Relaxed structures: P42/mnm GeO2(101) on C2/c BiVO4(11-1)

3 cells of GeO2(101) on 2 of BiVO4(11-1), with [10-1] along [101]; the film is strained by −2.6% and −4.2% in the plane and +2.6% along its normal. The learned potential PET-MAD placed the film on the substrate, for up to three pairs of terminations. DFT then relaxed up to 6 Å on each side of the interface, with the rest of the substrate held and the rest of the film rigid, and the same atoms of each slab alone.

The strained slab of P42/mnm GeO2(101) alone (48 Ge and 96 O atoms), relaxed in r2SCAN+rVV10:
144
Lattice="5.1177 0 0 -0.0016 12.6431 0 0 0 32" pbc="T T F"
O 1.099 0.291 6.556
O 3.657 0.852 6.556
O 1.099 4.505 6.557
O 3.656 5.066 6.558
O 1.098 8.72 6.557
O 3.656 9.281 6.558
Ge 2.212 1.427 7.41
Ge 4.77 3.93 7.41
Ge 2.211 5.642 7.411
Ge 4.77 8.145 7.412
Ge 2.21 9.856 7.411
Ge 4.769 12.36 7.41
O 0.715 2.451 8.075
O 3.271 2.909 8.073
O 0.713 6.664 8.074
O 3.271 7.122 8.074
O 0.712 10.879 8.075
O 3.27 11.338 8.072
O 4.66 0.361 9.122
O 2.101 0.782 9.12
O 4.661 4.574 9.121
O 2.1 4.995 9.122
O 4.659 8.79 9.124
O 2.1 9.211 9.123
Ge 0.63 1.661 9.825
Ge 3.189 3.697 9.825
Ge 0.63 5.875 9.825
Ge 3.188 7.911 9.825
Ge 0.629 10.09 9.825
Ge 3.187 12.126 9.823
O 4.293 2.471 10.602
O 1.732 2.89 10.6
O 4.293 6.685 10.602
O 1.732 7.104 10.6
O 4.29 10.899 10.602
O 1.732 11.318 10.6
O 3.122 0.353 11.531
O 0.563 0.789 11.531
O 3.122 4.568 11.532
O 0.561 5.002 11.53
O 3.12 8.783 11.531
O 0.561 9.217 11.53
Ge 4.222 1.625 12.299
Ge 1.664 3.732 12.298
Ge 4.222 5.839 12.299
Ge 1.663 7.946 12.298
Ge 4.221 10.053 12.299
Ge 1.663 12.161 12.298
O 2.765 2.468 13.065
O 0.209 2.89 13.063
O 2.765 6.682 13.065
O 0.209 7.104 13.063
O 2.764 10.896 13.065
O 0.208 11.319 13.063
O 1.586 0.359 14
O 4.147 0.78 13.999
O 1.585 4.573 14
O 4.146 4.994 13.999
O 1.585 8.788 14
O 4.146 9.209 13.999
Ge 2.691 1.625 14.767
Ge 0.132 3.732 14.766
Ge 2.69 5.839 14.767
Ge 0.131 7.946 14.766
Ge 2.689 10.053 14.767
Ge 0.131 12.161 14.766
O 1.234 2.468 15.534
O 3.795 2.89 15.532
O 1.233 6.682 15.534
O 3.795 7.104 15.532
O 1.232 10.896 15.534
O 3.794 11.319 15.532
O 0.054 0.359 16.469
O 2.615 0.78 16.468
O 0.053 4.573 16.469
O 2.615 4.994 16.468
O 0.053 8.788 16.469
O 2.614 9.209 16.468
Ge 1.159 1.625 17.236
Ge 3.718 3.732 17.235
Ge 1.158 5.839 17.236
Ge 3.717 7.946 17.235
Ge 1.158 10.053 17.236
Ge 3.717 12.161 17.235
O 4.82 2.468 18.003
O 2.263 2.89 18.001
O 4.819 6.682 18.003
O 2.263 7.104 18.001
O 4.819 10.896 18.003
O 2.262 11.319 18.001
O 3.64 0.359 18.937
O 1.084 0.78 18.936
O 3.64 4.573 18.937
O 1.083 4.994 18.936
O 3.639 8.788 18.937
O 1.083 9.209 18.936
Ge 4.745 1.625 19.705
Ge 2.186 3.732 19.704
Ge 4.744 5.839 19.705
Ge 2.186 7.946 19.704
Ge 4.744 10.053 19.705
Ge 2.185 12.161 19.704
O 3.286 2.457 20.471
O 0.728 2.898 20.471
O 3.286 6.671 20.471
O 0.727 7.112 20.471
O 3.285 10.886 20.471
O 0.727 11.327 20.471
O 2.115 0.363 21.396
O 4.674 0.777 21.398
O 2.114 4.578 21.396
O 4.674 4.991 21.398
O 2.114 8.792 21.396
O 4.673 9.206 21.398
Ge 3.222 1.586 22.176
Ge 0.664 3.769 22.177
Ge 3.221 5.8 22.176
Ge 0.663 7.983 22.177
Ge 3.22 10.014 22.176
Ge 0.662 12.197 22.177
O 1.752 2.468 22.876
O 4.31 2.887 22.876
O 1.752 6.682 22.876
O 4.31 7.101 22.876
O 1.751 10.896 22.876
O 4.309 11.316 22.876
O 0.575 0.342 23.924
O 3.134 0.8 23.925
O 0.575 4.556 23.924
O 3.133 5.014 23.925
O 0.574 8.771 23.924
O 3.132 9.229 23.925
Ge 1.64 1.825 24.591
Ge 4.198 3.528 24.59
Ge 1.639 6.039 24.591
Ge 4.197 7.742 24.59
Ge 1.639 10.254 24.591
Ge 4.197 11.957 24.59
O 0.2 2.399 25.455
O 2.756 2.957 25.455
O 0.199 6.613 25.455
O 2.756 7.171 25.455
O 0.199 10.828 25.455
O 2.755 11.385 25.455
